Relaxed structures from a DFT study of chain-C6 adsorbed on Si-terminated CoSi2(111)

They can include metastable forms and reference structures, such as a clean host or a free molecule. Learned potentials proposed many of the starting structures, and made any amorphous part.

A slab (C6Co36Si72), relaxed in rev-vdW-DF2 with the first 54 atoms held:
114
Lattice="11.3475 0 0 -5.6737 9.8272 0 0 0 27.5" pbc="T T F"
Si 0 2.184 6
Si 3.783 2.184 6
Si 7.565 2.184 6
Si -1.891 5.46 6
Si 1.891 5.46 6
Si 5.674 5.46 6
Si -3.782 8.735 6
Si 0 8.735 6
Si 3.783 8.735 6
Co 1.891 1.092 6.772
Co 5.674 1.092 6.772
Co 9.456 1.092 6.772
Co 0 4.368 6.772
Co 3.783 4.368 6.772
Co 7.565 4.368 6.772
Co -1.891 7.643 6.772
Co 1.891 7.643 6.772
Co 5.674 7.643 6.772
Si 0 0 7.544
Si 3.783 0 7.544
Si 7.565 0 7.544
Si -1.891 3.276 7.544
Si 1.891 3.276 7.544
Si 5.674 3.276 7.544
Si -3.783 6.552 7.544
Si 0 6.552 7.544
Si 3.783 6.552 7.544
Si 1.891 1.092 9.088
Si 5.674 1.092 9.088
Si 9.456 1.092 9.088
Si 0 4.368 9.088
Si 3.783 4.368 9.088
Si 7.565 4.368 9.088
Si -1.891 7.643 9.088
Si 1.891 7.643 9.088
Si 5.674 7.643 9.088
Co 0 0 9.861
Co 3.783 0 9.861
Co 7.565 0 9.861
Co -1.891 3.276 9.861
Co 1.891 3.276 9.861
Co 5.674 3.276 9.861
Co -3.783 6.552 9.861
Co 0 6.552 9.861
Co 3.783 6.552 9.861
Si 0 2.184 10.633
Si 3.783 2.184 10.633
Si 7.565 2.184 10.633
Si -1.891 5.46 10.633
Si 1.891 5.46 10.633
Si 5.674 5.46 10.633
Si -3.782 8.735 10.633
Si 0 8.735 10.633
Si 3.783 8.735 10.633
Si 3.799 -0.001 12.181
Si 1.877 3.246 12.173
Si -1.85 3.258 12.189
Si 5.698 3.268 12.172
Si 0.016 6.538 12.191
Si 3.772 6.54 12.19
Si -3.761 6.555 12.194
Si -5.665 9.826 12.191
Si 1.913 9.826 12.177
Co 3.786 2.185 12.914
Co 7.607 2.184 12.932
Co -1.869 5.444 12.942
Co 5.673 5.46 12.92
Co 0.013 8.736 12.948
Co 3.788 8.731 12.946
Co 0.009 2.156 13.016
Co 1.883 5.414 12.958
Co -3.761 8.756 12.957
Si 5.725 1.089 13.688
Si 3.791 4.359 13.706
Si 7.561 4.369 13.691
Si -1.882 7.634 13.71
Si 1.893 7.616 13.68
Si 5.685 7.64 13.709
Si 1.905 1.098 13.779
Si 9.458 1.074 13.789
Si -0.012 4.338 13.763
Si 3.875 2.099 15.109
Si 7.595 2.206 15.21
Si -1.94 5.441 15.238
Si 5.599 5.47 15.227
Si 0.012 8.742 15.246
Si 3.795 8.723 15.247
Si -0.014 2.125 15.343
Si 1.856 5.375 15.254
Si -3.778 8.777 15.26
Co 5.727 1.156 16.018
Co 3.726 4.324 16.013
Co 7.46 4.436 15.998
Co 1.878 7.545 15.96
Co -1.883 7.609 16.018
Co 5.684 7.667 16.015
Co -0.086 4.319 16.113
Co 9.414 1.01 16.223
Co 2.055 1.135 16.169
Si -0.02 6.538 16.639
Si 3.788 6.547 16.625
Si -3.784 6.594 16.655
Si -5.597 9.811 16.731
Si 1.913 9.576 16.812
C 3.357 2.596 16.943
Si 9.347 3.377 16.865
Si -1.883 9.628 16.913
Si 1.663 3.341 16.982
C 4.669 2.252 17.55
Si 6.277 3.286 17.496
C 8.629 1.919 17.77
C 5.036 0.878 17.861
C 6.491 0.726 17.959
C 7.329 1.899 18.224

A slab (C6Co36Si72), relaxed in rev-vdW-DF2 with the first 54 atoms held:
114
Lattice="11.3475 0 0 -5.6737 9.8272 0 0 0 27.5" pbc="T T F"
Si 0 2.184 6
Si 3.783 2.184 6
Si 7.565 2.184 6
Si -1.891 5.46 6
Si 1.891 5.46 6
Si 5.674 5.46 6
Si -3.782 8.735 6
Si 0 8.735 6
Si 3.783 8.735 6
Co 1.891 1.092 6.772
Co 5.674 1.092 6.772
Co 9.456 1.092 6.772
Co 0 4.368 6.772
Co 3.783 4.368 6.772
Co 7.565 4.368 6.772
Co -1.891 7.643 6.772
Co 1.891 7.643 6.772
Co 5.674 7.643 6.772
Si 0 0 7.544
Si 3.783 0 7.544
Si 7.565 0 7.544
Si -1.891 3.276 7.544
Si 1.891 3.276 7.544
Si 5.674 3.276 7.544
Si -3.783 6.552 7.544
Si 0 6.552 7.544
Si 3.783 6.552 7.544
Si 1.891 1.092 9.088
Si 5.674 1.092 9.088
Si 9.456 1.092 9.088
Si 0 4.368 9.088
Si 3.783 4.368 9.088
Si 7.565 4.368 9.088
Si -1.891 7.643 9.088
Si 1.891 7.643 9.088
Si 5.674 7.643 9.088
Co 0 0 9.861
Co 3.783 0 9.861
Co 7.565 0 9.861
Co -1.891 3.276 9.861
Co 1.891 3.276 9.861
Co 5.674 3.276 9.861
Co -3.783 6.552 9.861
Co 0 6.552 9.861
Co 3.783 6.552 9.861
Si 0 2.184 10.633
Si 3.783 2.184 10.633
Si 7.565 2.184 10.633
Si -1.891 5.46 10.633
Si 1.891 5.46 10.633
Si 5.674 5.46 10.633
Si -3.782 8.735 10.633
Si 0 8.735 10.633
Si 3.783 8.735 10.633
Si 0.051 0.027 12.2
Si -1.875 3.268 12.214
Si 1.901 3.261 12.19
Si 5.691 3.251 12.178
Si 0.011 6.513 12.177
Si -3.74 6.559 12.185
Si 3.8 6.554 12.176
Si -1.869 9.811 12.18
Si 1.888 9.803 12.175
Co 3.787 2.167 12.931
Co 1.898 5.445 12.922
Co 5.701 5.451 12.91
Co -0.005 8.68 12.912
Co 3.811 8.767 12.899
Co 7.557 2.138 12.974
Co 0.03 2.2 13.003
Co -1.87 5.467 13.006
Co -3.737 8.75 12.983
Si 1.927 7.643 13.648
Si 5.694 7.654 13.643
Si 5.653 1.038 13.708
Si 9.474 1.11 13.731
Si 7.575 4.347 13.662
Si 3.792 4.357 13.666
Si 1.912 1.097 13.79
Si 0.018 4.384 13.788
Si -1.885 7.639 13.804
Si 3.801 2.224 15.21
Si 1.964 5.486 15.217
Si 5.637 5.467 15.175
Si 0.055 8.611 15.172
Si 3.85 8.777 15.193
Si 7.49 2.093 15.293
Si 0.089 2.216 15.341
Si -1.873 5.515 15.345
Si -3.731 8.744 15.309
Co 7.552 4.313 15.937
Co 2.002 7.696 15.927
Co 5.689 7.664 15.909
Co 5.475 0.872 16.013
Co 9.48 1.137 16.048
Co 3.825 4.365 15.97
Co 0.04 4.468 16.131
Co 2.032 1.079 16.175
Co -1.873 7.681 16.24
Si 3.824 6.555 16.64
Si 0.025 0.007 16.67
Si -1.871 3.321 16.658
Si 1.944 3.348 16.724
Si 7.352 6.416 16.685
Si 5.688 3.323 16.793
Si 1.977 9.816 16.819
Si 0.294 6.643 16.896
Si 3.716 0.88 17.724
C 5.419 1.81 17.811
C 6.146 0.519 17.879
C -0.668 7.923 17.958
C -0.595 9.377 17.965
C -3.061 6.96 18.122
C -1.906 7.418 18.308

A slab (C6Co36Si72), relaxed in rev-vdW-DF2 with the first 54 atoms held:
114
Lattice="11.3475 0 0 -5.6737 9.8272 0 0 0 27.5" pbc="T T F"
Si 0 2.184 6
Si 3.783 2.184 6
Si 7.565 2.184 6
Si -1.891 5.46 6
Si 1.891 5.46 6
Si 5.674 5.46 6
Si -3.782 8.735 6
Si 0 8.735 6
Si 3.783 8.735 6
Co 1.891 1.092 6.772
Co 5.674 1.092 6.772
Co 9.456 1.092 6.772
Co 0 4.368 6.772
Co 3.783 4.368 6.772
Co 7.565 4.368 6.772
Co -1.891 7.643 6.772
Co 1.891 7.643 6.772
Co 5.674 7.643 6.772
Si 0 0 7.544
Si 3.783 0 7.544
Si 7.565 0 7.544
Si -1.891 3.276 7.544
Si 1.891 3.276 7.544
Si 5.674 3.276 7.544
Si -3.783 6.552 7.544
Si 0 6.552 7.544
Si 3.783 6.552 7.544
Si 1.891 1.092 9.088
Si 5.674 1.092 9.088
Si 9.456 1.092 9.088
Si 0 4.368 9.088
Si 3.783 4.368 9.088
Si 7.565 4.368 9.088
Si -1.891 7.643 9.088
Si 1.891 7.643 9.088
Si 5.674 7.643 9.088
Co 0 0 9.861
Co 3.783 0 9.861
Co 7.565 0 9.861
Co -1.891 3.276 9.861
Co 1.891 3.276 9.861
Co 5.674 3.276 9.861
Co -3.783 6.552 9.861
Co 0 6.552 9.861
Co 3.783 6.552 9.861
Si 0 2.184 10.633
Si 3.783 2.184 10.633
Si 7.565 2.184 10.633
Si -1.891 5.46 10.633
Si 1.891 5.46 10.633
Si 5.674 5.46 10.633
Si -3.782 8.735 10.633
Si 0 8.735 10.633
Si 3.783 8.735 10.633
Si -1.88 3.269 12.195
Si 1.92 3.251 12.19
Si 5.699 3.255 12.177
Si -3.752 6.54 12.177
Si 3.8 6.541 12.18
Si 0.021 6.557 12.192
Si -5.637 9.814 12.19
Si -1.863 9.811 12.195
Si 1.897 9.806 12.192
Co 0.016 2.174 12.938
Co 1.907 5.444 12.919
Co 5.696 5.446 12.911
Co 3.804 8.729 12.919
Co 3.822 2.164 12.953
Co 7.568 2.152 12.954
Co -1.862 5.473 12.954
Co -3.746 8.71 12.953
Co 0.007 8.731 12.986
Si 1.914 1.079 13.692
Si 9.466 1.083 13.712
Si 0.013 4.364 13.712
Si 3.799 4.36 13.682
Si 7.581 4.358 13.669
Si 1.912 7.631 13.707
Si 5.689 7.633 13.682
Si 5.69 1.081 13.797
Si -1.874 7.635 13.797
Si 0.005 2.181 15.248
Si 1.919 5.435 15.216
Si 5.639 5.48 15.18
Si 3.818 8.723 15.216
Si 3.823 2.215 15.259
Si 7.55 2.188 15.266
Si -1.903 5.47 15.266
Si -3.789 8.685 15.259
Si 0.018 8.725 15.301
Co 7.547 4.378 15.94
Co 1.895 1.089 15.98
Co 9.458 1.097 16.019
Co -0.004 4.363 16.019
Co 3.795 4.368 15.991
Co 1.919 7.627 16.012
Co 5.68 7.632 15.991
Co 5.705 1.065 16.21
Co -1.853 7.629 16.211
Si 3.721 0.035 16.526
Si 1.894 3.277 16.681
Si 9.437 3.287 16.653
Si 0.124 6.484 16.674
Si 3.796 6.544 16.688
Si 2.011 9.752 16.674
Si 5.674 9.824 16.681
Si 5.692 3.44 16.783
Si 7.432 6.453 16.783
C 5.775 2.14 18.016
C -2.748 7.032 18.016
C 5.707 0.972 18.527
C -1.771 7.674 18.526
C -0.981 8.578 19.112
C -0.355 9.663 19.111

A slab (C6Co36Si72), relaxed in rev-vdW-DF2 with the first 54 atoms held:
114
Lattice="11.3475 0 0 -5.6737 9.8272 0 0 0 27.5" pbc="T T F"
Si 0 2.184 6
Si 3.783 2.184 6
Si 7.565 2.184 6
Si -1.891 5.46 6
Si 1.891 5.46 6
Si 5.674 5.46 6
Si -3.782 8.735 6
Si 0 8.735 6
Si 3.783 8.735 6
Co 1.891 1.092 6.772
Co 5.674 1.092 6.772
Co 9.456 1.092 6.772
Co 0 4.368 6.772
Co 3.783 4.368 6.772
Co 7.565 4.368 6.772
Co -1.891 7.643 6.772
Co 1.891 7.643 6.772
Co 5.674 7.643 6.772
Si 0 0 7.544
Si 3.783 0 7.544
Si 7.565 0 7.544
Si -1.891 3.276 7.544
Si 1.891 3.276 7.544
Si 5.674 3.276 7.544
Si -3.783 6.552 7.544
Si 0 6.552 7.544
Si 3.783 6.552 7.544
Si 1.891 1.092 9.088
Si 5.674 1.092 9.088
Si 9.456 1.092 9.088
Si 0 4.368 9.088
Si 3.783 4.368 9.088
Si 7.565 4.368 9.088
Si -1.891 7.643 9.088
Si 1.891 7.643 9.088
Si 5.674 7.643 9.088
Co 0 0 9.861
Co 3.783 0 9.861
Co 7.565 0 9.861
Co -1.891 3.276 9.861
Co 1.891 3.276 9.861
Co 5.674 3.276 9.861
Co -3.783 6.552 9.861
Co 0 6.552 9.861
Co 3.783 6.552 9.861
Si 0 2.184 10.633
Si 3.783 2.184 10.633
Si 7.565 2.184 10.633
Si -1.891 5.46 10.633
Si 1.891 5.46 10.633
Si 5.674 5.46 10.633
Si -3.782 8.735 10.633
Si 0 8.735 10.633
Si 3.783 8.735 10.633
Si 0.005 0.002 12.189
Si 7.578 0.004 12.177
Si 1.874 3.244 12.176
Si -1.874 3.274 12.183
Si 5.685 3.267 12.174
Si -3.772 6.544 12.19
Si 0.042 6.542 12.192
Si 3.786 6.557 12.192
Si -1.874 9.814 12.176
Co 3.787 2.172 12.926
Co 7.585 2.192 12.941
Co 1.921 5.421 12.95
Co 5.663 5.449 12.945
Co -1.854 5.466 12.924
Co -3.768 8.737 12.938
Co 0.019 8.732 12.95
Co -0.028 2.166 12.998
Co 3.783 8.754 12.955
Si 1.883 1.093 13.711
Si 5.725 1.077 13.703
Si 0.015 4.36 13.739
Si 7.584 4.386 13.679
Si 1.902 7.621 13.711
Si -1.881 7.654 13.712
Si 5.672 7.653 13.697
Si 9.436 1.085 13.817
Si 3.798 4.343 13.752
Si 3.895 2.105 15.121
Si 7.58 2.263 15.202
Si -1.862 5.517 15.209
Si 5.657 5.465 15.236
Si 0.004 8.723 15.25
Si -3.805 8.764 15.231
Si -0.071 2.176 15.316
Si 1.948 5.357 15.254
Si 3.767 8.738 15.267
Co 1.913 1.14 16.021
Co 7.621 4.43 15.971
Co 1.906 7.508 16.004
Co -1.883 7.66 16.044
Co 5.656 7.653 16
Co 5.748 1.11 16.053
Co 3.84 4.201 16.136
Co -0.005 4.386 16.065
Co 9.33 1.048 16.246
Si 3.815 6.464 16.67
Si -3.793 6.58 16.659
Si -0.018 6.556 16.681
Si -5.638 9.809 16.669
Si -1.864 3.444 16.805
Si 1.806 9.509 16.822
Si 1.71 3.366 16.945
Si 5.855 3.52 16.926
Si -2.028 9.662 16.904
C 3.279 2.393 16.971
C 4.296 1.455 17.595
C 5.608 1.904 17.921
C 6.771 1.034 17.959
C 8.083 1.539 18.01
C 9.188 2.183 18.092

A slab (C6Co36Si72), relaxed in rev-vdW-DF2 with the first 54 atoms held:
114
Lattice="11.3475 0 0 -5.6737 9.8272 0 0 0 27.5" pbc="T T F"
Si 0 2.184 6
Si 3.783 2.184 6
Si 7.565 2.184 6
Si -1.891 5.46 6
Si 1.891 5.46 6
Si 5.674 5.46 6
Si -3.782 8.735 6
Si 0 8.735 6
Si 3.783 8.735 6
Co 1.891 1.092 6.772
Co 5.674 1.092 6.772
Co 9.456 1.092 6.772
Co 0 4.368 6.772
Co 3.783 4.368 6.772
Co 7.565 4.368 6.772
Co -1.891 7.643 6.772
Co 1.891 7.643 6.772
Co 5.674 7.643 6.772
Si 0 0 7.544
Si 3.783 0 7.544
Si 7.565 0 7.544
Si -1.891 3.276 7.544
Si 1.891 3.276 7.544
Si 5.674 3.276 7.544
Si -3.783 6.552 7.544
Si 0 6.552 7.544
Si 3.783 6.552 7.544
Si 1.891 1.092 9.088
Si 5.674 1.092 9.088
Si 9.456 1.092 9.088
Si 0 4.368 9.088
Si 3.783 4.368 9.088
Si 7.565 4.368 9.088
Si -1.891 7.643 9.088
Si 1.891 7.643 9.088
Si 5.674 7.643 9.088
Co 0 0 9.861
Co 3.783 0 9.861
Co 7.565 0 9.861
Co -1.891 3.276 9.861
Co 1.891 3.276 9.861
Co 5.674 3.276 9.861
Co -3.783 6.552 9.861
Co 0 6.552 9.861
Co 3.783 6.552 9.861
Si 0 2.184 10.633
Si 3.783 2.184 10.633
Si 7.565 2.184 10.633
Si -1.891 5.46 10.633
Si 1.891 5.46 10.633
Si 5.674 5.46 10.633
Si -3.782 8.735 10.633
Si 0 8.735 10.633
Si 3.783 8.735 10.633
Si -1.868 3.254 12.18
Si 1.918 3.278 12.185
Si 5.689 3.264 12.188
Si 0.016 6.531 12.174
Si 7.549 6.529 12.18
Si 3.817 6.562 12.182
Si -5.627 9.82 12.206
Si -1.881 9.807 12.196
Si 1.932 9.804 12.19
Co 3.793 2.174 12.943
Co 7.594 2.163 12.931
Co -1.904 5.439 12.893
Co 1.932 5.472 12.922
Co 0.02 8.715 12.918
Co 0.032 2.202 12.971
Co 5.654 5.446 12.983
Co -3.754 8.688 12.989
Co 3.833 8.737 12.965
Si 1.901 1.064 13.699
Si 5.688 1.074 13.697
Si 9.486 1.093 13.733
Si 7.551 4.35 13.687
Si 0.024 4.404 13.693
Si -1.853 7.606 13.718
Si 1.922 7.653 13.703
Si 3.77 4.347 13.771
Si 5.69 7.624 13.776
Si -1.954 5.385 15.144
Si 3.801 2.16 15.244
Si 7.565 2.157 15.225
Si 1.959 5.508 15.197
Si 0.016 8.739 15.215
Si 0.011 2.266 15.272
Si 5.595 5.387 15.307
Si -3.711 8.604 15.321
Si 3.809 8.754 15.278
Co 1.894 1.003 15.984
Co 5.684 1.077 16.005
Co 7.556 4.319 15.994
Co 0.039 4.597 15.991
Co 1.866 7.714 16.028
Co 9.508 1.146 16.06
Co -1.749 7.538 16.095
Co 5.712 7.576 16.119
Co 3.702 4.267 16.201
Si -1.865 9.801 16.641
Si 7.606 0.067 16.682
Si 5.689 3.226 16.69
Si 5.676 9.799 16.668
Si 1.843 3.086 16.791
Si -1.891 3.323 16.852
Si 7.525 6.428 16.9
Si 3.785 6.625 16.874
C -2.155 6.532 17.671
Si 0.764 6.699 17.666
C 3.007 5.181 17.768
C 0.773 4.138 17.927
C -0.664 4.402 17.88
C -0.99 5.848 17.925
C 1.724 5.207 18.254
